Relaxed surfaces of NaLi2Rh4In3F24 (R-3)

Miller indices refer to the conventional cell with roughly a = 5.1 Å, c = 56.9 Å. A slab's termination, or an adsorbate's site, needn't be the most stable one. Unless it was free, the lattice is the bulk crystal's, which may come from another functional.

A (10-14) slab (72 F, 9 In, 6 Li, 3 Na and 12 Rh atoms), relaxed in r2SCAN:
102
Lattice="5.1294 0 0 0 19.7933 0 0 0 31.0769" pbc="T T F"
F 1.449 2.976 7.565
Li 5.121 1.835 7.835
F 3.452 1.065 7.96
F 4.119 3.5 8.757
Rh 2.476 2.293 9.079
F 1.633 8.176 9.239
F 0.944 1.12 9.304
F 3.325 5.965 9.728
In 4.933 4.745 10.159
F 1.55 3.68 10.293
F 4.071 8.513 10.438
F 1.725 13.41 10.444
F 3.408 1.6 10.702
Rh 2.439 7.42 10.769
F 0.801 6.31 11.025
F 3.387 11.164 11.005
Na 0.04 0.187 11.183
In 4.965 9.957 11.557
F 1.81 18.58 11.597
F 4.152 13.727 11.657
F 1.595 8.913 11.777
F 4.129 3.98 11.882
Rh 2.505 12.663 11.991
Li 2.578 2.42 12.12
F 3.504 16.437 12.166
F 0.85 11.579 12.268
F 0.831 1.905 12.463
F 3.28 6.608 12.478
In 5.034 15.214 12.738
F 1.675 14.193 12.96
F 4.172 19.006 13.01
F 1.626 4.375 13.205
Rh 2.578 17.927 13.224
F 4.194 9.202 13.309
Rh 5.09 3.277 13.528
F 0.868 16.844 13.529
F 3.499 2.189 13.72
F 3.321 11.849 13.709
F 0.832 7.059 13.966
F 1.706 19.34 14.233
In 2.548 5.897 14.286
F 1.546 9.692 14.537
F 4.236 14.529 14.51
Li 5.123 18.719 14.583
F 4.245 4.727 14.665
Rh 5.108 8.555 14.935
F 3.428 17.232 14.985
F 0.743 2.628 15.174
F 0.873 12.404 15.17
F 3.534 7.42 15.333
Na 2.565 1.329 15.538
In 2.565 11.226 15.538
F 1.595 15.032 15.743
F 4.386 0.03 15.902
F 4.256 10.047 15.907
F 1.702 5.219 16.092
Rh 0.021 13.897 16.142
F 0.884 17.725 16.411
Li 0.006 3.733 16.493
F 3.583 12.76 16.54
F 0.893 7.923 16.567
F 3.423 3.112 16.843
In 2.582 16.555 16.791
F 4.298 15.392 17.111
F 1.63 0.47 17.357
F 1.808 10.603 17.368
F 4.261 5.608 17.548
Rh 0.04 19.175 17.549
F 0.936 13.25 17.768
Rh 2.552 4.525 17.853
F 3.503 18.077 17.872
F 0.958 3.446 18.067
F 3.454 8.259 18.117
In 0.095 7.238 18.339
F 4.298 0.754 18.614
F 1.85 15.843 18.599
F 4.279 10.873 18.809
F 1.625 6.015 18.911
Li 2.552 0.239 18.957
Rh 2.624 9.789 19.086
F 1.001 18.472 19.194
F 3.534 13.539 19.299
F 0.977 8.725 19.42
F 3.32 3.871 19.48
In 0.164 12.495 19.52
Na 5.089 2.472 19.894
F 1.742 11.287 20.072
F 4.329 16.141 20.052
Rh 2.691 15.032 20.308
F 1.721 1.058 20.375
F 3.404 9.042 20.633
F 1.058 13.939 20.639
F 3.579 18.772 20.784
In 0.197 17.707 20.918
F 1.804 16.487 21.349
F 4.186 1.538 21.773
F 3.497 14.276 21.838
Rh 2.654 0.366 21.998
F 1.011 18.952 22.319
F 1.678 1.594 23.117
Li 0.009 0.823 23.242
F 3.68 19.476 23.512

A (11-20) slab (96 F, 12 In, 8 Li, 4 Na and 16 Rh atoms), relaxed in r2SCAN:
136
Lattice="8.8844 0 0 2.9615 18.8864 0 0 0 24.4332" pbc="T T F"
F 5.89 0.962 6.815
F 7.029 9.592 6.794
F 1.362 3.798 7.334
F 6.506 17.139 7.255
F 1.685 8.36 7.43
F 4.353 3.247 7.462
F 7.255 3.663 7.457
F 4.818 14.368 7.547
Li 7.681 18.559 7.617
F 4.439 8.396 7.732
F 7.682 13.027 7.656
F 10.478 13.108 7.705
F 3.626 16.544 7.908
Li 2.742 2.766 8.097
Rh 5.884 2.301 8.222
Rh 2.918 7.27 8.337
In 8.797 4.653 8.374
In 6.037 9.574 8.45
Rh 8.988 11.96 8.483
Rh 5.472 16.091 8.543
In 3.007 14.392 8.556
Na 3.06 18.759 8.624
F 4.554 1.055 8.946
F 1.375 6.102 8.863
F 7.432 1.372 9.051
F 1.593 1.518 9.061
F 4.31 6.026 9.161
F 7.5 6.042 9.194
F 4.564 10.71 9.329
F 10.376 10.702 9.291
F 7.569 10.808 9.254
F 7.198 15.404 9.29
F 10.3 15.358 9.371
F 5.682 17.595 9.766
F 5.92 3.562 9.852
F 4.387 15.191 9.949
F 2.884 3.664 9.964
F 2.889 8.196 10.017
F 3.078 12.891 10.037
F 8.833 3.569 10.12
F 6.115 8.279 10.055
F 8.923 12.989 10.103
F 9.062 17.617 10.094
F 8.848 8.3 10.162
F 5.889 12.932 10.231
F 2.914 17.556 10.426
Li 7.425 2.032 10.769
Rh 1.484 2.441 10.786
In 4.493 4.768 10.772
Rh 7.458 7.096 10.897
In 10.359 9.5 10.942
Rh 4.439 11.817 10.979
In 7.368 14.193 10.95
Rh 10.299 16.496 11.046
Na 7.414 18.812 10.954
Li 4.467 16.828 11.109
F 8.994 1.284 11.503
F 2.858 1.35 11.606
F 6.034 5.93 11.604
F 3.026 10.645 11.732
F 6.067 1.319 11.772
F 3.081 5.923 11.844
F 8.8 5.921 11.77
F 8.811 15.382 11.834
F 5.804 10.661 11.851
F 8.92 10.679 11.908
F 5.963 15.438 11.913
F 2.81 15.341 12.004
F 4.593 3.545 12.429
F 1.44 3.448 12.52
F 7.368 8.207 12.525
F 7.477 3.504 12.599
F 1.599 8.226 12.582
F 4.322 12.963 12.589
F 4.377 8.241 12.701
F 7.488 12.965 12.664
F 10.221 17.567 12.662
F 10.254 12.957 12.829
F 4.545 17.536 12.827
F 7.294 17.602 12.93
Li 2.936 2.059 13.324
Rh 5.989 2.391 13.387
Na 8.874 0.074 13.479
In 8.919 4.694 13.483
Rh 2.964 7.07 13.454
In 5.929 9.387 13.492
Rh 8.83 11.791 13.536
Rh 5.919 16.446 13.647
In 2.911 14.118 13.662
Li 8.863 16.855 13.665
F 4.489 1.33 14.007
F 1.515 5.955 14.202
F 7.226 1.27 14.339
F 7.365 5.897 14.331
F 7.44 10.586 14.271
F 7.455 15.318 14.313
F 4.325 5.995 14.396
F 10.173 10.607 14.378
F 4.514 10.69 14.416
F 3.016 3.695 14.485
F 4.519 15.222 14.469
F 10.368 15.324 14.581
F 1.721 1.292 14.667
F 5.988 3.528 15.062
F 9.09 3.482 15.143
F 2.84 8.176 15.104
F 5.912 8.184 15.142
F 8.719 8.079 15.179
F 8.788 12.844 15.239
F 3.093 12.861 15.272
F 5.811 17.368 15.373
F 8.856 17.514 15.383
F 2.85 17.831 15.488
F 6.029 12.784 15.57
Na 4.344 0.128 15.809
Rh 1.932 2.796 15.89
In 4.397 4.495 15.878
Rh 7.3 6.927 15.95
In 10.25 9.312 15.983
Rh 4.485 11.617 16.096
In 7.491 14.233 16.059
Rh 10.404 16.586 16.211
Li 4.661 16.12 16.336
F 3.778 2.343 16.525
F 5.81 5.778 16.728
F 2.965 10.49 16.701
Li 8.607 0.327 16.816
F 8.606 5.859 16.777
F 2.585 4.519 16.886
F 5.719 10.527 17.003
F 9.033 15.224 16.976
F 3.05 15.639 16.971
F 6.041 15.088 17.099
F 0.897 1.748 17.179
F 9.259 9.294 17.639
F 10.398 17.924 17.618

A (1 0 -1 10) slab (72 F, 9 In, 6 Li, 3 Na and 12 Rh atoms), relaxed in r2SCAN:
102
Lattice="5.1294 0 0 0 23.9989 0 0 0 26.9911" pbc="T T F"
F 4.323 16.746 7.402
F 4.309 11.526 7.952
F 1.528 17.855 8.528
F 4.224 6.083 8.564
F 0.896 15.064 8.644
F 3.922 0.483 8.994
F 1.581 12.333 9.029
Rh 0 16.844 9.092
F 0.831 9.652 9.253
In 2.476 14.12 9.489
F 4.246 18.544 9.522
F 1.488 6.911 9.644
Rh 5.072 11.405 9.669
Li 2.396 23.694 9.721
F 0.751 4.199 9.836
F 3.43 15.905 9.806
F 1.466 1.473 9.97
F 4.215 13.162 10.045
Li 2.568 17.933 10.007
Na 0.091 20.498 9.971
F 0.75 22.829 10.072
In 2.388 8.68 10.167
Rh 4.992 5.95 10.28
F 3.435 10.425 10.291
Rh 4.932 0.447 10.668
In 2.312 3.214 10.722
F 4.132 7.698 10.675
F 1.929 19.603 10.798
F 3.364 4.949 10.892
F 0.932 16.908 11
F 4.039 2.195 11.225
F 3.396 23.446 11.298
F 1.705 14.11 11.42
F 0.753 11.263 11.572
F 4.249 20.547 11.981
F 1.61 8.597 12.063
F 3.504 17.825 12.14
F 0.676 5.772 12.174
F 0.707 0.419 12.44
F 4.19 15.05 12.456
F 1.519 3.071 12.601
Rh 2.662 19.595 12.585
F 3.46 12.357 12.756
In 0.073 16.834 12.879
F 1.768 21.273 13.028
F 4.083 9.544 13.083
Rh 2.608 14.088 13.171
F 1.004 18.693 13.314
Li 5.084 1.807 13.425
F 3.376 6.837 13.385
In 0 11.331 13.496
Na 2.565 23.331 13.496
F 1.753 15.825 13.606
Li 0.045 20.855 13.566
F 4.125 3.969 13.677
Rh 2.522 8.574 13.82
F 1.046 13.119 13.908
F 3.361 1.389 13.963
In 5.057 5.828 14.112
F 1.67 10.305 14.235
Rh 2.467 3.067 14.406
F 3.61 19.591 14.39
F 0.939 7.613 14.535
F 4.422 22.243 14.551
F 4.453 16.891 14.817
F 1.625 4.837 14.851
F 3.519 14.065 14.928
F 0.881 2.115 15.01
F 4.376 11.399 15.419
F 3.424 8.552 15.571
F 1.733 23.215 15.693
F 1.091 20.467 15.766
F 4.198 5.755 15.992
F 1.765 17.714 16.1
F 3.201 3.059 16.193
F 0.997 14.964 16.316
In 2.817 19.449 16.269
Rh 0.197 22.216 16.323
F 1.694 12.237 16.7
Rh 0.137 16.712 16.711
In 2.741 13.982 16.824
F 0.914 9.5 16.946
F 4.379 23.833 16.919
Na 5.038 2.164 17.02
Li 2.562 4.729 16.984
F 3.663 21.19 17.022
F 1.7 6.757 17.185
F 4.378 18.464 17.155
Rh 0.058 11.258 17.322
F 3.642 15.751 17.347
Li 2.733 22.968 17.27
F 0.883 4.119 17.47
In 2.653 8.542 17.502
F 4.298 13.01 17.738
Rh 0 5.818 17.899
F 3.548 10.33 17.962
F 1.208 22.179 17.997
F 4.233 7.598 18.347
F 0.905 16.579 18.427
F 3.602 4.807 18.463
F 0.82 11.137 19.039
F 0.807 5.916 19.589

A (10-17) slab (72 F, 9 In, 6 Li, 3 Na and 12 Rh atoms), relaxed in r2SCAN with the first 39 atoms held:
102
Lattice="5.1294 0 0 -2.5647 21.5437 0 0 0 27.3465" pbc="T T F"
Li 0 18.945 11.463
Na 0 0 11.726
F -0.761 9.401 11.696
F 3.326 12.143 11.756
Li 2.565 2.599 11.989
F -0.768 14.904 12.049
F -1.709 17.668 12.148
F -0.74 20.344 12.447
F 0.865 2 12.462
F 1.698 4.577 12.583
F 0.855 7.424 12.834
F 1.616 10.113 12.993
Rh 0 3.598 13.129
F 0.854 12.933 13.197
In 2.565 6.331 13.319
F 1.623 15.617 13.348
Rh 0 9.085 13.496
F 0.842 18.39 13.464
F 3.524 2.617 13.586
In 2.565 11.84 13.673
F 1.605 21.064 13.76
F 4.287 5.29 13.883
Rh 0 14.596 13.85
F 3.507 8.064 13.999
In 2.565 17.35 14.028
F -0.854 10.747 14.149
Rh 0 20.082 14.217
F -1.616 13.568 14.353
F -0.855 16.257 14.513
F -1.698 19.104 14.763
F 1.7 0.138 14.884
F 0.74 3.337 14.899
F 1.709 6.013 15.199
F 0.768 8.777 15.298
Li 2.565 21.082 15.358
Na 2.565 2.137 15.62
F 1.803 11.538 15.591
F 0.761 14.28 15.65
Li 0 4.736 15.883
F 1.208 2.422 7.341
Li 4.824 1.534 7.896
F 3.214 0.56 8.039
F 2.032 12.882 8.103
F 1.342 8.486 8.438
F 3.839 3.127 8.518
F 1.974 18.288 8.478
F 3.131 5.769 8.687
Na 0.653 20.033 8.704
Rh 2.195 1.968 8.97
F 4.007 8.23 9.164
F 3.625 10.867 9.215
F 0.688 0.782 9.33
F -0.786 13.543 9.323
F -1.501 16.341 9.539
In -0.492 4.701 9.628
Rh 2.356 7.34 9.725
F 1.264 3.562 9.832
In 0.138 9.721 9.822
Rh 2.698 12.519 9.834
F -0.909 19.055 9.866
F 0.663 6.305 10.128
In 0.046 15.158 10.206
Rh 2.655 17.967 10.243
F 1.043 11.511 10.261
F 1.845 14.235 10.451
F 3.101 1.418 10.653
F 0.966 16.95 10.697
F 1.764 8.82 10.82
F 1.666 19.576 10.807
F 3.278 6.392 11.252
F 4.093 3.842 11.381
F 1.808 17.042 15.923
F 0.926 19.699 15.96
F 3.421 4.171 16.328
F 4.2 0.696 16.44
F 4.24 6.764 16.553
F 3.425 9.485 16.833
F -0.939 12.208 17.022
Rh 2.544 5.731 17.092
F -1.675 14.939 17.061
In 0.044 8.457 17.207
F -0.881 17.675 17.341
F 0.974 4.715 17.442
F -1.581 20.406 17.382
Rh 2.556 11.154 17.479
In 0.044 13.92 17.544
F 1.495 1.647 17.583
Rh 2.619 16.593 17.774
In 0.143 19.393 17.846
F 1.644 7.401 17.862
F 0.913 10.144 17.971
Rh 0.032 0.522 18.179
F 1.658 12.815 18.167
F 0.99 15.561 18.29
F 1.724 18.225 18.498
F 3.288 5.501 18.791
F 4.165 1.99 18.908
F 1.05 20.887 18.865
Li 2.396 1.67 19.23
F 3.296 10.802 19.175
F -1.714 16.122 19.419
F 1.124 0.365 19.786

A (2-1-13) slab (120 F, 15 In, 10 Li, 5 Na and 20 Rh atoms), relaxed in r2SCAN with the first 89 atoms held:
170
Lattice="8.8844 0 0 -1.4807 19.0597 0 0 0 29.9233" pbc="T T F"
F 0.055 1.141 11.695
F 1.589 8.066 11.734
F 2.835 1.157 11.818
F 4.387 8.078 11.826
In 2.961 13.974 11.793
F 5.995 1.17 11.912
Rh 0 11.666 12.107
F 1.488 3.451 12.348
F 4.448 3.454 12.372
F 7.39 3.452 12.359
In 5.923 9.357 12.42
F 1.473 15.264 12.493
F 4.456 15.262 12.482
F 7.397 15.26 12.469
Rh 2.961 7.048 12.734
F 5.851 17.544 12.928
In 0 4.74 13.047
F 7.458 10.636 13.015
F 0.127 17.557 13.022
F 1.372 10.649 13.107
F 2.907 17.574 13.145
F 4.496 10.661 13.201
Li 2.961 2.132 13.401
Rh 5.923 2.457 13.357
F 1.531 6.025 13.647
F -0.051 13.012 13.562
F 3.062 13.023 13.648
Na 0 0 13.691
F 4.342 6.037 13.734
F 5.873 13.035 13.735
F 7.454 6.048 13.82
Rh 1.481 16.603 14.025
Li 4.442 16.927 13.981
F 4.497 1.486 14.236
F 2.908 8.398 14.181
F 6.031 8.411 14.275
In 7.404 14.319 14.335
F 7.277 1.502 14.36
F -0.055 8.423 14.367
F 1.552 1.515 14.454
Rh 4.442 12.011 14.648
F 0.006 3.799 14.913
F 2.948 3.797 14.9
F 5.931 3.796 14.889
In 1.481 9.702 14.962
F 0.014 15.607 15.023
F 2.955 15.606 15.01
F 5.915 15.609 15.034
Rh 7.404 7.393 15.275
F 1.409 17.89 15.47
In 4.442 5.086 15.589
F 3.016 10.981 15.556
F 5.815 10.994 15.648
F 4.569 17.902 15.564
F 0.054 11.007 15.742
F 7.349 17.919 15.687
Li 7.404 2.478 15.943
Rh 1.481 2.802 15.899
F 4.392 13.357 16.103
Na 4.442 0.345 16.232
F 5.973 6.37 16.189
F 7.504 13.368 16.189
F -0.101 6.382 16.276
F 1.431 13.38 16.276
F 3.012 6.393 16.362
Li 0 17.272 16.522
Rh 5.923 16.948 16.566
F 7.35 8.743 16.722
F 0.055 1.831 16.778
F 1.589 8.756 16.816
F 2.835 1.848 16.901
F 4.387 8.769 16.908
In 2.961 14.664 16.876
F 5.995 1.86 16.995
Rh 0 12.356 17.189
F 1.488 4.141 17.431
F 7.39 4.143 17.441
F 4.448 4.144 17.454
In 5.923 10.048 17.503
F 1.473 15.954 17.575
F 4.456 15.952 17.565
F 7.397 15.951 17.552
Rh 2.961 7.739 17.817
F 5.851 18.235 18.011
In 0 5.431 18.13
F 7.458 11.326 18.098
F 0.127 18.247 18.105
F 1.372 11.339 18.19
F 2.907 18.264 18.228
F 2.334 15.964 7.708
F -0.696 15.818 8.155
F 0.249 13.496 8.349
F 1.062 8.119 8.728
F 5.829 12.367 8.655
F 3.649 9.82 8.834
Na -0.575 18.024 8.804
F 2.93 12.441 9.027
Rh 1.003 15.341 9.002
Li 3.75 16.157 8.976
F 1.578 0.879 9.329
In 7.305 13.641 9.319
F 5.042 6.355 9.595
F 6.339 4.242 9.834
Rh 4.335 11.434 9.818
F 5.86 15.051 9.799
F -0.032 3.038 9.913
F 3.028 3.226 9.851
F 1.242 17.076 9.888
In 1.913 9.272 10.018
F 2.747 14.945 9.973
Rh 6.858 6.16 10.409
F -0.243 14.842 10.443
F 4.504 17.204 10.406
In 4.381 4.55 10.603
F 5.825 10.335 10.624
F 0.201 10.37 10.611
F 7.326 17.278 10.62
Rh 1.476 2.143 10.786
Li 7.575 2.157 10.947
F 4.643 12.966 11.049
F 3.034 10.67 11.057
F 7.452 12.57 11.075
F -0.268 5.759 11.239
F 7.085 7.985 11.219
F 1.379 12.764 11.225
F 2.845 5.744 11.255
Na 2.912 18.761 11.321
Rh 5.895 16.274 11.458
Li -0.046 16.505 11.508
F 5.77 5.608 11.889
F 6.062 13.807 18.04
Rh 5.951 3.126 18.479
Na 0.146 0.784 18.748
Li 2.986 2.62 18.677
F 1.555 6.683 18.675
F 4.76 11.465 18.677
F 0.106 13.678 18.652
F 3.245 13.657 18.683
F 7.19 6.495 18.784
F -0.118 8.781 18.846
F 4.357 6.833 18.876
Li 4.293 17.376 19.036
Rh 1.485 17.298 19.143
F 4.59 2.094 19.342
F 2.757 9.055 19.296
F 5.969 9.118 19.307
In 7.482 14.884 19.346
F 3.144 4.543 19.403
F 7.36 2.205 19.516
Rh 5.004 13.258 19.5
F 0.164 4.452 19.936
In 1.034 10.093 19.934
F 2.975 16.38 19.982
F 1.628 2.37 20.051
F 6.018 4.39 20.074
Rh 7.46 7.974 20.073
F 5.508 15.153 20.091
F -0.064 16.211 20.084
F 6.811 13.056 20.304
F 1.36 18.58 20.492
In 4.482 5.674 20.633
F -0.01 6.963 20.816
Rh 1.925 4.13 20.892
Li 8.1 3.224 21.004
F -0.708 9.573 21.099
F 1.89 11.342 21.129
F 5.982 7.021 21.202
F 2.562 6.037 21.405
F 3.713 3.908 21.729
F 0.614 3.602 22.24

A (2-1-16) slab (120 F, 15 In, 10 Li, 5 Na and 20 Rh atoms), relaxed in r2SCAN with the first 55 atoms held:
170
Lattice="8.8844 0 0 2.9615 19.5705 0 0 0 27.2477" pbc="T T F"
F 5.873 12.93 11.368
In 8.884 4.617 11.763
In 7.404 14.282 11.796
F 1.531 5.968 12.192
F 4.342 5.991 12.276
F 2.955 15.645 12.299
F 8.898 15.648 12.312
F 5.915 15.651 12.322
Rh 5.923 2.393 12.367
F 7.454 6.014 12.36
F 2.908 8.391 12.413
Rh 4.442 12.034 12.407
Li 2.961 2.077 12.453
F 6.031 8.416 12.504
F 4.569 17.994 12.549
F 10.293 17.969 12.458
F 8.83 8.44 12.594
F 7.349 18.027 12.669
Na 0 0 13.017
In 1.481 9.785 13.017
F 4.497 1.544 13.365
F 3.016 11.131 13.441
F 7.277 1.577 13.485
F 5.815 11.155 13.531
F 1.552 1.601 13.577
Rh 7.404 7.537 13.628
F 8.938 11.18 13.622
Li 8.884 17.494 13.581
F 2.948 3.922 13.723
F 5.931 3.919 13.712
F 8.891 3.926 13.736
F 4.392 13.557 13.675
Rh 5.923 17.178 13.667
F 7.504 13.579 13.758
F 10.315 13.602 13.843
In 4.442 5.289 14.239
In 2.961 14.954 14.271
F 5.973 6.64 14.667
Rh 1.481 3.065 14.843
F 3.012 6.686 14.835
F 8.784 6.663 14.751
F 4.456 16.32 14.787
F 7.397 16.317 14.774
F 10.357 16.323 14.797
Li 7.404 2.749 14.928
F 7.35 9.063 14.888
Rh 8.884 12.706 14.882
F 5.851 18.641 14.933
F 1.589 9.088 14.979
F 9.011 18.666 15.025
F 4.387 9.112 15.069
F 2.907 18.699 15.144
Na 4.442 0.672 15.492
In 5.923 10.457 15.492
F 8.939 2.216 15.84
F 7.012 19.473 6.908
F 1.635 7.858 6.967
F 9.379 17.929 7.338
F 8.065 6.388 7.491
F 6.865 16.102 7.502
Li 3.121 1.31 7.649
Rh 5.731 0.133 7.762
F 4.023 16.313 7.908
F 5.14 5.764 8.183
F 4.7 13.787 8.207
Na 3.066 18.351 8.216
F 4.919 1.926 8.308
Li 8.437 16.632 8.325
F 1.616 0.543 8.423
In 9.237 7.875 8.404
F 6.582 3.848 8.514
F 7.434 0.425 8.569
F 5.984 9.712 8.646
F 9.032 9.92 8.648
F 2.745 2.981 8.696
Rh 5.56 15.615 8.83
F 7.716 12.332 8.883
F 10.483 12.342 8.892
F 8.894 2.724 9.047
Rh 6.95 5.704 8.989
In 4.533 3.969 9.279
In 3.035 13.708 9.403
F 7.404 7.615 9.63
F 10.404 15.068 9.731
F 5.909 17.319 9.717
F 8.747 5.454 9.848
F 7.194 14.965 9.846
Rh 1.501 1.854 9.87
F 3.01 5.307 9.923
Rh 8.968 11.427 9.93
Li 7.592 1.638 9.977
F 8.986 17.331 10.046
F 1.563 7.758 10.073
F 4.43 7.751 10.182
F 2.882 17.463 10.237
F 4.296 15.141 10.286
F 5.872 5.133 10.493
In 5.955 9.162 10.508
Na 7.442 18.911 10.682
F 2.965 0.959 10.843
F 0.209 0.808 10.852
F 6.064 0.98 11.033
F 7.591 10.472 10.963
F 4.5 10.536 11.142
F 10.332 10.478 11.072
Li 4.482 16.943 11.058
F 4.423 3.138 11.219
Rh 2.971 6.858 11.159
F 8.91 12.945 11.207
Rh 10.361 16.518 11.175
F 1.497 3.217 11.338
F 7.449 3.181 11.296
F 3.05 12.864 11.269
F 4.457 11.876 15.916
F 7.357 11.92 15.868
F 2.76 2.189 16.031
F 10.329 11.952 16.011
Li 4.418 18.077 16.006
F 5.992 2.27 16.097
F 1.449 4.604 16.091
Rh 2.978 8.204 16.085
F 8.887 14.257 16.093
Rh 10.345 17.821 16.136
F 4.549 4.639 16.2
F 7.342 4.613 16.171
F 2.986 14.324 16.245
F 5.788 14.336 16.181
In 8.893 5.975 16.757
In 7.379 15.529 16.75
F 8.825 10.141 16.89
F 4.411 7.292 17.104
F 1.525 7.363 17.108
F 2.947 16.893 17.128
Rh 4.445 13.327 17.238
F 8.901 16.9 17.247
Rh 5.941 3.76 17.34
F 5.939 16.925 17.326
F 3.019 9.704 17.376
F 5.967 9.685 17.466
F 4.324 19.231 17.463
F 10.156 19.179 17.527
F 4.105 0.028 17.586
F 7.473 7.636 17.681
Na 8.646 1.248 17.816
Li 3.287 1.726 18.043
In 10.441 11.034 17.955
F 5.785 12.414 18.157
F 3.155 12.334 18.283
F 4.556 2.948 18.367
F 7.254 2.878 18.376
Rh 7.75 9.535 18.385
F 7.693 14.415 18.477
F 5.942 5.32 18.603
F 8.81 5.38 18.599
F 4.369 14.763 18.64
Rh 5.779 18.532 18.575
In 5.537 7.313 18.838
Li 8.985 18.226 18.839
In 2.883 16.12 19.042
F 9.556 9.409 19.125
F 7.812 11.395 19.132
Rh 9.011 13.042 19.135
F 10.365 14.568 19.192
F 2.578 0.603 19.529
F 4.421 17.414 19.617
F 7.3 17.866 19.555
F 10.369 17.336 19.734
F 6.665 8.762 19.848
F 10.263 11.843 19.994
F 4.106 7.392 20.124

A (01-18) slab (72 F, 9 In, 6 Li, 3 Na and 12 Rh atoms), relaxed in r2SCAN:
102
Lattice="5.1294 0 0 0 22.2939 0 0 0 26.1033" pbc="T T F"
F 3.244 7.457 6.825
F 4.089 15.059 7.378
F 3.596 3.295 7.548
F 4.47 12.121 7.794
Li 0.109 3.874 8.075
Rh 0.19 13.91 8.241
In 2.222 7.277 8.439
F 1.064 2.398 8.504
F 1.818 5.077 8.514
F 1.529 9.381 8.577
F 1.38 15.446 8.651
F 1.84 21.115 8.736
F 0.224 7.112 8.782
F 0.926 18.454 8.752
F 1.515 12.542 8.934
Rh 2.633 3.286 9.218
Rh 2.538 19.407 9.245
In 0.268 10.918 9.318
Na 0.055 0.016 9.413
F 3.415 17.583 9.705
F 3.36 1.582 9.823
F 4.318 14.428 9.818
F 4.207 20.317 9.792
F 4.33 4.169 9.896
F 4.197 9.249 9.904
F 3.231 6.741 10.16
F 3.695 11.829 10.17
In 2.646 15.753 10.286
Li 0.018 18.79 10.403
Rh 4.941 7.573 10.667
F 1.753 19.533 10.968
F 1.691 3.228 11.05
F 0.966 16.744 11.113
F 1.533 8.453 11.177
F 1.138 11.153 11.203
F 1.926 13.954 11.152
F 0.665 5.927 11.296
F 0.892 0.452 11.493
Li 2.63 1.094 11.53
Rh 2.69 12.245 11.805
In 5.08 4.044 11.854
F 3.563 15.981 12.165
F 4.429 18.607 12.2
F 4.189 2.285 12.439
F 4.268 13.254 12.419
F 3.534 22.013 12.433
F 4.326 7.879 12.493
F 3.446 10.542 12.471
F 3.376 5.022 12.568
Rh 0.046 16.965 12.895
In 2.565 8.787 13.052
Na 2.565 19.934 13.052
Rh 5.083 0.608 13.208
F 1.753 12.551 13.535
F 1.684 7.031 13.632
F 0.803 9.694 13.61
F 0.862 4.319 13.684
F 0.94 15.289 13.664
F 1.596 17.854 13.671
F 1.566 1.592 13.938
F 0.701 21.261 13.904
In 0.05 13.53 14.25
Rh 2.439 5.328 14.298
Li 2.499 16.479 14.574
F 4.237 17.121 14.61
F 4.464 11.646 14.807
F 3.992 6.42 14.9
F 3.597 9.12 14.926
F 4.164 0.829 14.99
F 3.204 3.619 14.951
F 3.438 14.345 15.053
F 3.376 20.334 15.136
Rh 0.189 10 15.437
Li 5.111 21.077 15.7
In 2.483 1.82 15.817
F 1.435 5.744 15.933
F 1.898 10.833 15.944
F 0.933 8.324 16.199
F 0.799 13.404 16.207
F 0.811 3.145 16.285
F 1.77 15.992 16.281
F 0.923 19.55 16.311
F 1.714 22.284 16.398
Na 5.074 17.558 16.69
In 4.862 6.656 16.785
Rh 2.497 14.287 16.885
Rh 2.592 20.46 16.858
F 3.614 5.031 17.169
F 4.905 10.461 17.321
F 3.289 18.752 17.367
F 4.203 21.413 17.352
F 3.749 2.127 17.452
F 3.601 8.192 17.526
F 3.311 12.496 17.59
F 4.065 15.175 17.599
In 2.907 10.296 17.664
Rh 4.939 3.663 17.862
Li 5.02 13.7 18.028
F 0.659 5.452 18.31
F 1.533 14.278 18.555
F 1.041 2.515 18.725
F 1.885 10.116 19.278
